Relaxed structures from a DFT study of an N vacancy in a stack of amorphous Ta2O5 between TiN(001) electrodes with 5.2 more O per nm²

They can include metastable forms and reference structures, such as a clean host or a free molecule. Learned potentials proposed many of the starting structures, and made any amorphous part.

A periodic cell (N64O112Ta40Ti65), relaxed in r2SCAN:
281
Lattice="10.79 0 0 0 10.79 0 -1.1909 1.031 29.9205" pbc="T T T"
Ti 9.648 1.36 0.045
Ti 10.451 7.921 0.02
Ti 7.136 2.921 0.089
Ti 0.608 3.792 0.107
Ti 6.354 7.164 0.096
Ti 1.328 10.447 0.146
N 2.62 4.221 0.221
N 7.577 0.887 0.302
N 0.976 1.739 0.296
N 5.07 2.536 0.269
N 9.233 3.355 0.309
N 6.778 5.017 0.294
N 0.103 5.896 0.261
N 4.234 6.742 0.26
N 8.41 7.526 0.251
N 1.801 8.394 0.291
N 5.945 9.227 0.284
N 10.062 10.024 0.297
N 3.421 0.103 0.383
Ti 5.518 0.487 0.397
Ti 3.403 0.08 2.344
N 9.667 1.316 2.341
N 7.163 2.97 2.313
N 0.542 3.814 2.297
Ti 2.606 4.214 2.318
N 4.676 4.639 2.31
Ti 6.783 5.046 2.326
N 8.832 5.464 2.317
Ti 0.093 5.897 2.32
N 2.192 6.298 2.316
Ti 4.255 6.712 2.305
N 6.337 7.119 2.297
Ti 8.412 7.505 2.336
N 10.488 7.955 2.305
Ti 1.806 8.379 2.339
N 3.851 8.793 2.342
N 7.996 9.613 2.33
Ti 10.089 10.009 2.342
N 1.35 10.445 2.313
N 5.509 0.491 2.354
Ti 7.602 0.911 2.378
Ti 0.986 1.73 2.363
N 3.021 2.153 2.382
Ti 5.038 2.584 2.376
Ti 9.256 3.428 2.353
Ti 5.903 9.177 2.382
Ti 5.594 0.493 4.435
Ti 0.537 3.797 4.45
N 2.611 4.234 4.445
N 0.111 5.876 4.441
Ti 6.33 7.141 4.438
N 1.775 8.364 4.441
Ti 1.276 10.441 4.448
N 7.6 0.905 4.489
Ti 9.654 1.325 4.467
N 0.937 1.735 4.462
Ti 3.023 2.225 4.522
N 5.102 2.576 4.479
Ti 7.155 2.975 4.476
N 9.238 3.396 4.468
Ti 4.689 4.649 4.463
N 6.756 5.058 4.479
Ti 8.821 5.464 4.459
Ti 2.193 6.295 4.475
N 4.268 6.702 4.453
N 8.418 7.539 4.46
Ti 10.503 7.961 4.476
Ti 3.858 8.703 4.479
N 5.938 9.199 4.471
Ti 8.009 9.617 4.465
N 10.062 10.034 4.459
Ti 0.054 5.887 6.546
Ti 1.786 8.416 6.527
N 5.522 0.489 6.601
Ti 7.587 0.915 6.61
N 9.659 1.324 6.627
Ti 0.944 1.697 6.561
N 3.034 2.144 6.626
Ti 5.127 2.562 6.598
Ti 9.234 3.425 6.599
N 0.532 3.811 6.588
Ti 2.617 4.21 6.564
N 4.692 4.629 6.614
Ti 6.783 5.059 6.63
N 8.82 5.474 6.61
N 2.191 6.296 6.595
Ti 4.323 6.699 6.568
N 6.338 7.121 6.607
Ti 8.368 7.508 6.6
N 10.477 7.964 6.597
N 3.857 8.78 6.586
Ti 5.929 9.216 6.583
N 8.002 9.624 6.617
Ti 10.07 10.041 6.574
N 1.365 10.449 6.588
Ti 3.453 10.862 6.631
N 7.179 2.985 6.651
N 0.971 1.72 8.611
Ti 3.026 2.141 8.636
N 9.269 3.429 8.63
N 2.612 4.219 8.59
N 0.1 5.888 8.61
N 8.391 7.535 8.646
N 1.757 8.361 8.574
N 5.921 9.2 8.596
N 3.44 10.871 8.64
N 7.604 0.91 8.715
N 5.121 2.551 8.686
N 6.751 5.078 8.739
Ti 2.192 6.279 8.744
N 4.266 6.677 8.657
Ti -0.257 7.974 8.72
Ti 3.82 8.734 8.706
N 10.07 10.063 8.667
Ti 0.532 3.84 8.786
Ti 7.218 3.008 8.927
Ti 1.338 10.451 8.926
Ti 5.537 0.472 8.976
Ti 9.702 1.323 8.975
Ti 4.627 4.597 9.037
Ti 6.285 7.142 9.049
Ti 8.009 9.619 8.965
Ti 8.848 5.545 9.128
O 3.644 8.822 10.535
O 0.625 3.751 10.571
O 2.167 6.147 10.64
O -0.3 7.987 10.569
O 7.536 3.152 10.731
O 7.774 9.512 10.745
O 1.611 10.453 10.685
O 5.26 11.01 10.711
O 10.026 1.496 10.786
O 4.272 4.289 10.788
O 6.168 7.459 10.797
O 9.001 5.827 10.894
O 3.213 1.719 11.18
Ta 3.449 10.447 11.409
Ta 0.208 2.575 12.023
Ta 9.858 7.229 12.096
Ta 6.687 8.79 12.196
Ta 3.927 3.077 12.322
Ta 2.193 5.688 12.387
O 5.749 2.753 12.479
Ta 7.545 3.461 12.594
O 9.566 3.476 12.726
O 1.964 3.694 12.67
O 4.768 9.512 12.682
O 0.375 6.036 12.848
O 8.163 7.757 12.838
O 2.902 7.264 13.023
O -0.092 8.744 12.988
O 0.8 1.126 13.127
O 6.953 5.122 13.202
O 2.559 10.034 13.18
O 7.079 10.365 13.226
O 4.069 4.973 13.315
O 5.631 7.56 13.616
O 3.81 2.024 14.033
O 7.752 2.234 14.022
Ta 0.637 10.154 13.952
Ta 3.773 8.589 14.127
O 9.533 10.752 14.126
Ta 5.564 5.774 14.455
Ta 7.864 11.26 14.707
O 1.712 8.513 14.924
O 5.623 3.961 15.337
O 4.186 6.888 15.438
O 4.247 9.763 15.548
O 6.01 1.038 15.725
Ta 4.57 2.43 15.665
O 7.029 6.311 15.779
O 9.723 7.923 15.773
O 7.237 9.66 15.768
O 0.54 10.485 15.853
O 3.092 3.52 16.183
O 0.982 5.808 16.21
Ta 0.827 7.641 16.449
O 8.883 1.052 16.501
Ta 7.973 8.046 16.485
O 0.574 2.706 16.596
Ta 0.09 1.037 17.129
Ta 5.376 10.295 17.061
O 5.738 8.377 17.225
O 4.168 1.333 17.34
Ta 1.762 4.293 17.295
O 2.525 8.005 17.318
O 7.619 3.303 17.461
O 5.3 5.434 17.502
Ta 4.135 7.002 17.532
Ta 7.103 5.115 17.702
O 8.396 6.534 17.847
O 2.888 5.575 18.018
O 8.522 8.976 17.995
O 0.107 7.781 18.248
O 6.734 11.141 18.22
O 1.553 11.257 18.201
Ta 8.069 1.642 18.307
O 4.106 10.072 18.619
O 2.487 2.959 18.749
O 9.867 1.208 18.771
O 0.444 4.394 18.752
Ta 3.115 1.085 19.138
O 4.544 7.518 19.264
Ta 9.339 7.761 19.373
O 7.005 5.112 19.52
O 7.975 2.402 20.059
O 7.389 7.944 20.154
O 4.653 1.294 20.342
Ta 1.183 3.611 20.297
Ta 3.637 8.832 20.322
O 9.198 6.263 20.451
O 2.523 10.41 20.642
O 1.869 1.824 20.748
O 9.641 9.051 20.791
O 2.377 4.807 20.96
O 7.068 10.62 21.133
O -0.472 3.42 21.222
Ta 7.208 6.277 21.171
O 2.719 7.481 21.151
O 5.331 5.971 21.386
O 4.82 9.265 21.633
Ta 8.49 3.066 21.793
Ta 8.072 9.219 21.843
Ta 5.618 0.866 21.97
O 7.915 4.76 22.217
Ta 3.564 5.904 22.17
O 6.675 2.295 22.326
Ta 2.052 11.514 22.436
O 7.448 7.579 22.627
O 3.968 1.433 22.919
O 3.977 4.328 23.145
O 0.394 11.041 23.064
O 1.811 5.942 23.23
O 9.136 2.142 23.306
O 1.791 2.425 23.324
O 8.774 10.093 23.329
O 4.207 7.274 23.393
O 2.829 9.959 23.44
O 5.815 10.404 23.54
Ta 4.435 9.12 23.775
Ta 3.327 2.945 24.355
Ta 9.68 11.471 24.398
Ta 1.382 5.894 24.976
O 0.454 7.618 25.016
O 5.154 3.044 25.277
O 2.434 4.246 25.35
O -0.261 5.039 25.455
O 0.285 1.355 25.559
O 4.599 8.745 25.62
O 3.002 1.463 25.682
O 8.352 1.228 25.765
O 7.858 4.262 25.868
O 9.562 9.986 25.867
O 5.486 5.922 25.974
O 2.652 6.865 26.032
O 1.325 9.828 26.315
Ta 6.076 4.176 26.363
O 9.21 7.204 26.423
Ta -0.073 8.562 26.533
Ta 9.157 5.417 26.731
Ta 4.334 7.191 26.746
Ta 1.66 11.667 26.827
Ta 8.806 11.198 27.419
O 1.886 2.526 28.04
O 5.841 3.736 28.133
O 3.696 5.863 28.141
O 7.628 5.999 28.066
O 0.79 7.619 28.052
O 7.084 10.711 28.109
O -0.073 11.466 28.137
O 8.548 2.197 28.203
O -0.639 4.832 28.192
O 5.052 8.149 28.203
O 9.365 9.25 28.158
O 2.722 10.537 28.19
Ti 1.851 3.073 29.709
Ti 7.612 6.391 29.773
Ti 1.004 7.405 29.815
Ti 2.683 9.924 29.826
Ti 3.48 5.663 29.874
Ti 6.791 10.664 29.905
